Relaxed structures from a DFT study of an In dangling bond (backed by two P and one O) near the interface of Al2O3 on In-terminated InP(001)

They can include metastable forms and reference structures, such as a clean host or a free molecule. Learned potentials proposed many of the starting structures, and made any amorphous part.

A periodic cell (Al58HIn56O98P48, charge -1), relaxed in HSE06:
261
Lattice="11.8136 0 0 0 11.8136 0 0.3338 0.4991 31.6408" pbc="T T T"
In 6.43 5.71 0.013
In 0.515 0.128 0.075
In 8.979 3.057 0.146
O 7.865 10.812 0.105
In 2.749 3.317 0.239
In 11.487 6.309 0.173
In 6.071 0.025 0.436
In 8.919 9.221 0.906
In 2.935 9.088 0.987
P 4.516 4.748 1.566
P 7.415 1.77 1.701
P 10.285 4.647 1.695
P 1.54 1.711 1.823
P 1.356 7.417 1.843
P 7.314 7.478 1.772
P 10.637 10.772 1.859
P 4.546 10.634 2.041
In 5.901 3.269 3.149
In 8.967 0.305 3.208
In 11.82 3.199 3.187
In 3.058 6.076 3.223
In 8.847 6.091 3.258
In 0.043 9.112 3.319
In 2.974 0.331 3.388
In 5.977 8.989 3.368
P 4.536 1.782 4.741
P 10.368 1.777 4.744
P 1.539 4.626 4.684
P 7.379 4.643 4.737
P 10.358 7.584 4.713
P 7.498 10.573 4.681
P 4.42 7.587 4.778
P 1.547 10.565 4.789
In 5.998 0.231 6.173
In 11.842 0.257 6.198
In 3.002 3.195 6.219
In 8.883 3.208 6.226
In 0.069 6.128 6.169
In 5.942 6.13 6.231
In 8.924 9.093 6.203
In 3.002 9.103 6.269
P 1.524 1.713 7.676
P 7.436 1.706 7.688
P 4.467 4.665 7.698
P 10.39 4.679 7.665
P 1.51 7.608 7.683
P 7.427 7.632 7.671
P 4.508 10.594 7.674
P 10.385 10.577 7.673
In 8.918 6.16 9.147
In 3.009 0.241 9.157
In 8.919 0.237 9.167
In 5.958 3.192 9.165
In 11.855 3.192 9.155
In 2.994 6.144 9.166
In 5.959 9.108 9.167
In 11.851 9.096 9.156
P 4.478 1.724 10.624
P 10.399 1.709 10.636
P 1.499 4.689 10.622
P 7.443 4.684 10.615
P 4.488 7.607 10.622
P 10.392 7.616 10.633
P 1.508 10.583 10.613
P 7.436 10.582 10.628
In 11.861 0.228 12.15
In 5.989 0.28 12.11
In 2.986 3.213 12.077
In 8.929 3.217 12.1
In 11.85 6.142 12.149
In 5.979 6.152 12.131
In 2.966 9.069 12.059
In 8.906 9.093 12.099
P 4.462 10.554 13.456
P 1.513 1.776 13.563
P 7.458 1.776 13.571
P 4.473 4.657 13.554
P 10.396 4.652 13.621
P 1.511 7.641 13.604
P 7.486 7.607 13.6
P 10.342 10.561 13.589
In 3.037 0.252 14.911
In 3 6.117 15.029
In 5.982 9.175 14.95
In 8.94 0.324 15.084
In 5.969 3.231 15.088
In 8.913 6.079 15.148
In 11.766 9.055 15.094
In 11.823 3.158 15.163
P 4.646 1.489 16.432
P 4.59 7.594 16.414
P 1.405 10.748 16.363
P 7.276 10.768 16.439
P 7.464 4.597 16.634
P 1.56 4.685 16.562
P 10.354 1.722 16.656
P 10.48 7.463 16.688
In 2.934 9.099 17.423
In 8.784 9.101 17.512
In 3.028 2.917 17.646
In 6.314 6.414 17.917
In 0.24 0.485 18.111
In 0.436 6.136 18.422
O 1.468 7.917 18.355
In 6.055 0.366 18.454
In 9.027 3.228 18.574
O 7.265 8.091 18.573
O 1.484 2.017 18.77
O 7.748 1.314 19.182
O 4.399 3.282 19.161
O 2.68 10.09 19.3
O 8.616 10.173 19.35
O 3.331 5.945 19.675
Al 1.304 8.966 19.74
O 4.3 0.645 19.761
O 5.612 10.206 19.826
O 0.65 4.57 19.896
O 6.023 5.807 19.94
Al 7.111 9.259 19.902
Al 4.561 4.79 19.991
O 11.425 9.329 20.024
O 11.482 11.777 20.047
Al 1.087 2.896 20.23
Al 10.074 10.619 20.312
Al 3.964 10.806 20.309
O 11.679 6.916 20.622
Al 4.34 2.196 20.741
Al 7.915 1.365 20.955
O 11.384 2.436 21.026
O 6.205 2.148 21.148
Al 3.037 6.763 21.142
O 2.228 8.287 21.102
O 2.553 2.9 21.229
O 9.494 0.409 21.348
Al 0.388 5.466 21.379
O 7.127 8.192 21.374
Al 6.155 6.679 21.512
Al 10.939 8.311 21.502
O 4.708 3.99 21.585
O 9.54 9.512 21.606
O 8.492 3.021 21.718
Al 11.34 0.745 21.757
O 3.14 10.619 21.98
Al 10.219 3.219 22.145
Al 6.654 3.642 22.126
O 2.052 5.611 22.133
O 4.495 6.87 22.133
O 7.267 11.936 22.172
O 4.23 1.145 22.353
O 10.875 4.857 22.399
O 1.194 0.872 22.547
O 6.874 5.412 22.543
Al 3.019 4.044 22.582
O 9.825 7.359 22.64
Al 2.124 9.224 22.618
Al 8.433 8.539 22.67
O 0.308 9.015 22.695
Al 5.908 1.056 22.811
Al 8.92 11.496 23.013
Al 2.81 12.104 22.991
O 10.819 11.44 23.206
O 10.924 2.304 23.484
O 6.45 2.657 23.584
Al 10.197 5.989 23.645
O 1.571 3.688 23.77
O 2.851 8.072 23.781
Al 0.967 2.01 23.947
O 4.097 4.721 23.87
O 8.507 9.954 23.854
Al 3.781 6.533 23.958
O 7.563 7.685 24.026
Al 11.736 10.194 23.976
O 8.781 1.08 24.177
Al 7.176 5.994 24.237
O 1.75 10.299 24.234
O 2.737 1.185 24.547
O 8.876 5.176 24.454
O 6.092 0.42 24.599
O 11.664 6.326 24.604
Al 7.277 1.715 24.797
Al 1.135 5.072 24.861
O 5.265 6.823 24.862
Al 10.231 1.635 25.119
Al 2.36 8.938 25.241
Al 8.136 8.94 25.285
O 12.016 1.415 25.425
Al 4.981 4.539 25.386
O 6.722 4.75 25.419
O 2.566 5.925 25.384
O 10.96 9.549 25.419
O 6.323 9.558 25.595
O 9.404 7.578 25.763
Al 8.45 4.121 25.91
Al 11.32 7.743 25.871
O 10.148 3.312 26.007
Al 5.372 8.15 26.045
Al 3.647 1.377 26.057
O 4.554 2.953 26.135
Al 6.044 11.236 26.067
O 7.769 2.484 26.243
O 1.206 8.292 26.378
O 3.691 8.731 26.358
O 9.692 0.461 26.516
O 0.994 4.27 26.454
O 4.537 11.811 26.758
O 8.557 9.715 26.891
Al 10.235 10.509 26.882
Al 0.717 0.965 27.001
O 4.458 5.312 27.012
Al 2.576 5.075 27.135
Al 11.376 3.58 27.25
O 11.056 6.528 27.209
Al 9.292 6.637 27.242
O 12.03 11.165 27.246
O 2.357 1.422 27.311
O 6.521 7.449 27.252
O 8.596 5.049 27.448
O 6.902 12.077 27.424
Al 8.385 1.29 27.602
Al 2.564 8.072 27.741
Al 4.768 3.636 27.89
O 11.515 1.987 28.058
O 1.896 6.413 28.11
Al 7.635 8.857 28.248
Al 5.515 6.317 28.264
O 3.03 3.782 28.366
O 10.788 9.423 28.423
O 4.121 7.537 28.54
Al 5.355 12.17 28.537
O 4.851 2.072 28.635
O 6.114 4.621 28.647
Al 12.058 6.125 28.563
O 6.074 9.674 28.642
O 8.814 7.472 28.663
O 8.512 2.682 28.761
O 11.65 4.422 28.827
Al 0.385 10.36 28.774
Al 3.034 1.915 28.936
Al 7.839 4.256 28.915
O 1.976 9.518 28.85
O 9.185 12.142 29.063
O 3.663 11.939 29.338
Al 10.649 1.213 29.427
Al 5.148 8.542 29.565
Al 9.988 8.4 29.673
O 8.462 9.546 29.749
O 11.456 7.103 29.817
O 6.076 7.075 29.941
O 11.778 11.701 29.909
Al 3.003 10.494 29.962
Al 8.011 11.205 29.988
O 6.417 12.03 30.029
O 1.715 2.137 30.146
Al 0.554 3.484 30.179
O 8.086 4.827 30.628
O 10.887 2.486 30.727
O 4.145 9.361 30.708
H 4.259 3.036 30.86
O 1.27 4.722 31.205
O 10.353 8.442 31.425
O 2.105 10.832 31.427

A periodic cell (Al58HIn56O98P48, net moment 1 μB), relaxed in HSE06:
261
Lattice="11.8136 0 0 0 11.8136 0 0.3338 0.4991 31.6408" pbc="T T T"
In 6.415 5.709 0.008
In 0.494 0.138 0.065
O 7.863 10.83 0.095
In 8.967 3.072 0.153
In 2.729 3.322 0.23
In 11.49 6.305 0.164
In 6.064 0.031 0.431
In 8.904 9.222 0.885
In 2.912 9.095 0.97
P 4.51 4.732 1.561
P 7.414 1.767 1.703
P 10.285 4.647 1.695
P 1.534 1.705 1.813
P 1.355 7.41 1.836
P 7.31 7.471 1.763
P 10.629 10.762 1.851
P 4.54 10.622 2.028
In 5.895 3.255 3.148
In 8.963 0.291 3.202
In 11.812 3.183 3.183
In 3.056 6.064 3.214
In 8.84 6.08 3.252
In 0.034 9.097 3.309
In 2.968 0.315 3.377
In 5.966 8.973 3.358
P 4.536 1.755 4.737
P 10.37 1.751 4.745
P 1.543 4.602 4.676
P 7.382 4.62 4.736
P 10.36 7.561 4.71
P 7.498 10.547 4.674
P 4.423 7.561 4.778
P 1.548 10.539 4.782
In 5.997 0.199 6.163
In 11.843 0.223 6.192
In 3 3.165 6.209
In 8.882 3.177 6.223
In 0.07 6.096 6.157
In 5.943 6.1 6.227
In 8.922 9.063 6.194
In 2.998 9.072 6.263
P 1.532 1.674 7.674
P 7.441 1.663 7.687
P 4.473 4.622 7.697
P 10.403 4.639 7.664
P 1.515 7.562 7.683
P 7.436 7.594 7.672
P 10.392 10.533 7.673
P 4.514 10.554 7.672
In 3.016 0.198 9.148
In 11.862 3.143 9.149
In 8.932 6.118 9.135
In 8.922 0.186 9.16
In 5.959 3.142 9.156
In 2.999 6.094 9.159
In 11.849 9.038 9.15
In 5.964 9.063 9.157
P 10.41 1.649 10.634
P 4.489 1.668 10.633
P 1.517 4.627 10.631
P 7.463 4.629 10.601
P 4.502 7.55 10.621
P 1.525 10.516 10.601
P 7.446 10.523 10.635
P 10.397 7.56 10.653
In 2.982 9.012 12.048
In 5.998 0.216 12.107
In 2.995 3.145 12.087
In 8.936 3.155 12.081
In 6.008 6.095 12.104
In 11.866 6.072 12.145
In 8.9 9.028 12.113
In 11.87 11.956 12.121
P 4.525 4.594 13.545
P 4.49 10.474 13.467
P 1.527 1.667 13.554
P 7.479 1.709 13.572
P 10.412 4.566 13.623
P 7.475 7.539 13.636
P 1.527 7.582 13.606
P 10.34 10.505 13.594
In 3.047 11.961 14.909
In 3.085 6.096 14.983
In 5.981 9.113 15.006
In 8.968 0.288 15.103
In 11.77 2.974 15.128
In 5.988 3.147 15.075
In 8.929 5.997 15.122
In 11.745 8.97 15.071
P 4.682 1.387 16.416
P 1.682 4.471 16.368
P 1.42 10.62 16.352
P 4.569 7.555 16.506
P 7.331 10.694 16.465
P 10.574 1.408 16.721
P 7.474 4.538 16.666
P 10.477 7.369 16.681
In 2.874 9.017 17.588
In 8.858 9.071 17.601
In 3.096 2.806 17.652
In 6.345 6.404 17.948
In 0.54 5.89 18.045
In 8.975 2.831 18.143
In 6.059 0.292 18.428
O 1.375 7.76 18.398
O 7.297 8.081 18.619
In 0.971 11.772 18.589
O 1.543 1.957 18.813
O 7.749 1.334 19.142
O 4.421 3.33 19.144
O 2.626 10.364 19.212
O 8.569 10.219 19.398
O 3.373 6.016 19.66
O 4.334 0.709 19.754
O 0.606 4.658 19.82
O 5.571 10.221 19.789
Al 0.854 8.386 19.913
Al 7.081 9.287 19.91
Al 4.571 4.832 19.985
O 6.054 5.822 19.963
O 11.158 9.268 19.97
Al 1.077 2.951 20.188
Al 3.945 10.879 20.298
O 11.584 11.698 20.254
Al 10.022 10.712 20.355
Al 4.365 2.256 20.733
O 11.769 7.104 20.83
Al 7.923 1.434 20.939
O 11.378 2.498 20.97
O 2.261 8.369 21.014
O 6.226 2.204 21.118
Al 3.077 6.831 21.132
O 2.541 2.986 21.194
O 9.505 0.501 21.322
Al 0.411 5.528 21.351
O 7.096 8.258 21.399
Al 6.161 6.718 21.525
O 8.505 3.104 21.639
O 4.714 4.03 21.575
Al 10.794 8.447 21.633
O 9.459 9.7 21.739
Al 11.342 0.836 21.839
O 3.156 10.685 21.966
Al 10.223 3.284 22.097
Al 6.667 3.696 22.106
O 2.07 5.662 22.081
O 4.509 6.933 22.136
O 7.267 11.973 22.125
O 4.237 1.211 22.337
O 10.854 4.942 22.332
O 6.88 5.46 22.549
O 1.214 0.943 22.56
Al 3.018 4.101 22.567
O 0.288 9.157 22.646
Al 2.116 9.302 22.559
O 9.728 7.442 22.657
Al 8.328 8.637 22.739
Al 5.919 1.097 22.794
Al 8.909 11.509 23
Al 2.825 12.163 22.996
O 10.796 11.526 23.265
O 10.936 2.331 23.413
O 6.469 2.698 23.552
Al 10.175 6.046 23.622
O 1.554 3.764 23.745
O 2.81 8.118 23.725
O 4.086 4.774 23.856
O 8.43 10.026 23.927
Al 1.003 2.075 23.957
Al 3.757 6.585 23.964
Al 11.752 10.29 23.998
O 8.768 1.141 24.126
O 7.51 7.737 24.066
Al 7.168 6.034 24.248
O 1.762 10.364 24.213
O 8.87 5.222 24.436
O 2.745 1.263 24.541
O 6.09 0.461 24.572
O 11.646 6.386 24.564
Al 7.273 1.758 24.782
Al 1.118 5.135 24.856
O 5.236 6.854 24.877
Al 10.227 1.655 25.074
Al 2.349 8.979 25.206
Al 8.1 8.982 25.339
O 12.014 1.465 25.402
Al 4.972 4.601 25.38
O 6.718 4.785 25.412
O 2.551 5.986 25.367
O 10.951 9.593 25.4
O 6.296 9.598 25.625
O 9.389 7.623 25.764
Al 8.452 4.152 25.895
Al 11.304 7.796 25.865
O 10.15 3.346 25.956
Al 3.643 1.433 26.064
O 4.55 3.005 26.119
Al 5.355 8.182 26.067
Al 6.027 11.284 26.051
O 7.766 2.519 26.229
O 1.195 8.337 26.345
O 3.673 8.774 26.324
O 0.985 4.315 26.434
O 9.679 0.491 26.473
O 4.522 11.857 26.74
O 8.552 9.751 26.921
Al 10.224 10.549 26.881
Al 0.702 1.008 26.989
O 4.447 5.354 27.006
Al 2.57 5.114 27.131
Al 11.36 3.617 27.226
O 11.055 6.561 27.186
Al 9.29 6.667 27.239
O 6.535 7.475 27.245
O 12.014 11.207 27.227
O 2.341 1.464 27.303
O 8.61 5.071 27.434
O 6.888 12.117 27.404
Al 8.381 1.313 27.578
Al 2.557 8.12 27.716
Al 4.763 3.674 27.878
O 11.49 2.024 28.033
O 1.892 6.46 28.09
Al 5.52 6.346 28.256
Al 7.647 8.877 28.275
O 3.023 3.821 28.352
O 10.795 9.444 28.409
Al 12.056 6.158 28.544
O 4.13 7.588 28.494
Al 5.352 12.213 28.533
O 4.839 2.109 28.615
O 6.123 4.646 28.619
O 8.534 2.702 28.738
O 8.822 7.49 28.669
O 6.096 9.694 28.669
O 11.647 4.455 28.804
O 1.973 9.561 28.821
Al 0.38 10.4 28.759
Al 3.023 1.952 28.933
Al 7.846 4.272 28.902
O 9.179 12.151 29.027
O 3.662 11.974 29.33
Al 10.624 1.254 29.408
Al 5.143 8.564 29.563
Al 10.007 8.418 29.674
O 11.462 7.126 29.807
O 8.484 9.565 29.765
O 6.051 7.083 29.938
Al 2.998 10.525 29.947
O 11.762 11.741 29.887
Al 8.009 11.225 29.977
O 6.421 12.068 30.016
O 1.698 2.17 30.132
Al 0.535 3.514 30.166
O 8.076 4.832 30.619
O 10.868 2.518 30.711
O 4.128 9.379 30.692
H 4.23 3.057 30.828
O 1.254 4.748 31.196
O 10.363 8.446 31.427
O 2.089 10.848 31.408

A periodic cell (Al58H2In56O98P48), relaxed in r2SCAN:
262
Lattice="11.8136 0 0 0 11.8136 0 0.3338 0.4991 31.6408" pbc="T T T"
In 6.442 5.714 -0.002
In 0.493 0.146 0.064
In 8.975 3.059 0.144
O 7.884 10.865 0.1
In 2.746 3.311 0.214
In 11.506 6.289 0.156
In 6.054 0.047 0.421
In 8.908 9.23 0.884
In 2.918 9.09 0.99
P 4.512 4.747 1.539
P 7.406 1.778 1.696
P 10.283 4.643 1.689
P 1.54 1.713 1.813
P 1.353 7.401 1.834
P 7.307 7.484 1.754
P 10.637 10.773 1.844
P 4.544 10.633 2.028
In 5.888 3.27 3.138
In 8.96 0.297 3.191
In 11.812 3.187 3.181
In 3.059 6.063 3.21
In 8.839 6.086 3.242
In 0.035 9.1 3.3
In 2.967 0.32 3.379
In 5.966 8.979 3.36
P 4.54 1.763 4.734
P 10.366 1.755 4.743
P 1.545 4.602 4.676
P 7.38 4.626 4.731
P 10.36 7.563 4.704
P 7.503 10.553 4.671
P 4.42 7.564 4.778
P 1.548 10.539 4.781
In 5.999 0.203 6.16
In 11.838 0.223 6.189
In 3.001 3.165 6.211
In 8.878 3.182 6.223
In 0.071 6.098 6.154
In 5.942 6.103 6.228
In 8.924 9.065 6.192
In 2.996 9.074 6.266
P 1.53 1.673 7.674
P 7.439 1.666 7.692
P 4.472 4.624 7.7
P 10.402 4.642 7.665
P 1.513 7.564 7.687
P 7.436 7.597 7.672
P 10.392 10.534 7.676
P 4.515 10.558 7.673
In 8.932 6.122 9.139
In 3.013 0.199 9.152
In 8.92 0.186 9.164
In 5.955 3.143 9.163
In 11.858 3.142 9.15
In 2.996 6.093 9.163
In 11.846 9.038 9.157
In 5.962 9.063 9.159
P 10.409 1.647 10.64
P 4.483 1.669 10.642
P 1.511 4.627 10.635
P 7.462 4.632 10.605
P 4.5 7.549 10.625
P 1.522 10.517 10.608
P 7.446 10.519 10.64
P 10.395 7.561 10.664
In 5.995 0.212 12.11
In 2.983 3.145 12.095
In 8.935 3.157 12.084
In 6.007 6.096 12.111
In 2.979 9.009 12.054
In 8.896 9.028 12.126
In 11.865 11.953 12.133
In 11.862 6.069 12.156
P 4.515 4.598 13.55
P 4.49 10.468 13.474
P 1.514 1.671 13.569
P 7.478 1.706 13.57
P 10.411 4.559 13.636
P 1.525 7.581 13.616
P 10.335 10.503 13.613
P 7.474 7.535 13.653
In 3.039 11.956 14.909
In 3.081 6.1 15.001
In 5.984 9.115 15.022
In 8.967 0.295 15.114
In 5.964 3.128 15.063
In 8.925 5.986 15.137
In 11.738 8.956 15.089
In 11.762 2.97 15.159
P 4.675 1.374 16.421
P 1.676 4.476 16.383
P 1.415 10.616 16.354
P 4.58 7.552 16.522
P 7.336 10.701 16.481
P 7.442 4.509 16.647
P 10.474 7.354 16.706
P 10.53 1.428 16.76
In 2.89 9.027 17.596
In 8.878 9.084 17.622
In 3.096 2.805 17.656
In 6.367 6.397 17.958
In 8.942 2.876 18.097
In 0.544 5.894 18.074
In 6.073 0.312 18.441
O 1.381 7.774 18.393
O 7.308 8.087 18.633
In 0.95 11.778 18.59
O 1.535 1.962 18.814
O 7.767 1.393 19.145
O 4.437 3.333 19.14
H 9.622 4.023 19.214
O 2.601 10.364 19.231
O 8.548 10.257 19.41
O 3.38 6.025 19.65
O 4.327 0.716 19.754
O 0.638 4.668 19.837
O 5.558 10.223 19.789
Al 0.859 8.416 19.904
Al 7.074 9.3 19.918
O 11.143 9.279 19.948
Al 4.581 4.839 19.977
O 6.069 5.824 19.976
Al 1.077 2.954 20.194
Al 3.935 10.885 20.303
O 11.588 11.702 20.281
Al 10.015 10.733 20.358
Al 4.36 2.263 20.736
O 11.776 7.121 20.823
Al 7.924 1.454 20.949
O 11.381 2.505 20.979
O 2.263 8.376 21.016
O 6.221 2.21 21.124
Al 3.082 6.84 21.126
O 2.545 2.983 21.195
O 9.501 0.52 21.329
Al 0.416 5.545 21.359
O 7.096 8.273 21.408
Al 6.165 6.73 21.535
O 4.711 4.043 21.574
Al 10.791 8.458 21.626
O 8.49 3.108 21.683
O 9.461 9.717 21.743
Al 11.34 0.853 21.855
O 3.158 10.686 21.975
Al 10.219 3.301 22.095
Al 6.665 3.706 22.119
O 2.079 5.674 22.087
O 4.509 6.943 22.14
O 7.257 11.972 22.12
O 4.227 1.218 22.34
O 10.857 4.956 22.334
O 1.214 0.945 22.569
Al 3.022 4.104 22.567
O 6.875 5.47 22.564
O 0.285 9.177 22.639
Al 2.116 9.304 22.563
O 9.729 7.455 22.658
Al 8.329 8.651 22.744
Al 5.909 1.099 22.797
Al 8.899 11.522 23.007
Al 2.823 12.16 23.006
O 10.785 11.545 23.287
O 10.933 2.339 23.413
O 6.44 2.709 23.567
Al 10.172 6.055 23.623
O 1.555 3.771 23.744
O 2.806 8.125 23.737
O 4.09 4.77 23.863
O 8.429 10.041 23.938
Al 1.007 2.082 23.964
Al 3.756 6.588 23.97
Al 11.748 10.302 24.003
O 8.747 1.158 24.128
O 7.517 7.746 24.069
O 1.761 10.378 24.223
Al 7.154 6.049 24.262
O 8.869 5.229 24.44
O 2.747 1.268 24.549
O 6.076 0.461 24.572
O 11.65 6.397 24.562
Al 7.252 1.769 24.796
Al 1.116 5.139 24.859
O 5.246 6.862 24.868
Al 10.228 1.648 25.061
Al 2.35 8.992 25.219
Al 8.1 8.985 25.345
O 12.016 1.461 25.404
Al 4.979 4.566 25.376
O 6.719 4.784 25.422
O 2.55 5.991 25.372
O 10.947 9.593 25.399
O 6.297 9.594 25.618
O 9.389 7.625 25.77
Al 8.455 4.151 25.89
Al 11.306 7.797 25.867
O 10.148 3.338 25.952
Al 6.025 11.276 26.045
Al 3.647 1.414 26.067
O 4.566 2.978 26.122
Al 5.357 8.182 26.065
O 7.753 2.525 26.248
O 3.676 8.771 26.336
O 0.99 4.303 26.435
O 1.193 8.34 26.357
O 9.678 0.486 26.463
O 4.515 11.828 26.744
O 8.546 9.751 26.933
Al 10.22 10.547 26.883
Al 0.708 0.997 26.989
O 4.455 5.338 26.998
Al 2.578 5.104 27.133
Al 11.358 3.607 27.224
O 11.06 6.549 27.18
Al 9.294 6.66 27.241
O 6.541 7.468 27.239
O 12.021 11.194 27.224
O 2.347 1.457 27.31
O 8.617 5.061 27.434
O 6.888 12.109 27.395
Al 8.382 1.303 27.575
Al 2.559 8.108 27.725
Al 4.777 3.657 27.882
O 11.493 2.014 28.033
O 1.895 6.447 28.093
Al 5.528 6.335 28.252
Al 7.64 8.869 28.282
O 3.035 3.811 28.362
O 10.789 9.435 28.411
Al 12.057 6.148 28.542
O 4.133 7.569 28.504
Al 5.353 12.182 28.53
O 4.852 2.087 28.613
O 6.133 4.633 28.623
O 8.822 7.482 28.673
O 6.079 9.694 28.654
O 8.555 2.686 28.753
O 11.64 4.446 28.806
O 1.976 9.544 28.832
Al 0.383 10.385 28.759
Al 3.035 1.937 28.94
Al 7.861 4.262 28.9
O 9.188 12.126 29.011
O 3.661 11.961 29.34
Al 10.624 1.243 29.406
Al 5.142 8.558 29.567
Al 10.007 8.408 29.68
O 11.462 7.125 29.797
O 8.471 9.553 29.786
O 6.079 7.088 29.922
O 11.768 11.731 29.882
Al 2.995 10.513 29.962
Al 8.023 11.222 29.986
O 6.427 12.051 30.007
O 1.712 2.171 30.14
Al 0.54 3.51 30.163
O 8.102 4.84 30.605
O 10.888 2.498 30.717
O 4.134 9.372 30.704
H 4.263 3.006 30.849
O 1.262 4.755 31.184
O 10.371 8.44 31.434
O 2.084 10.839 31.422
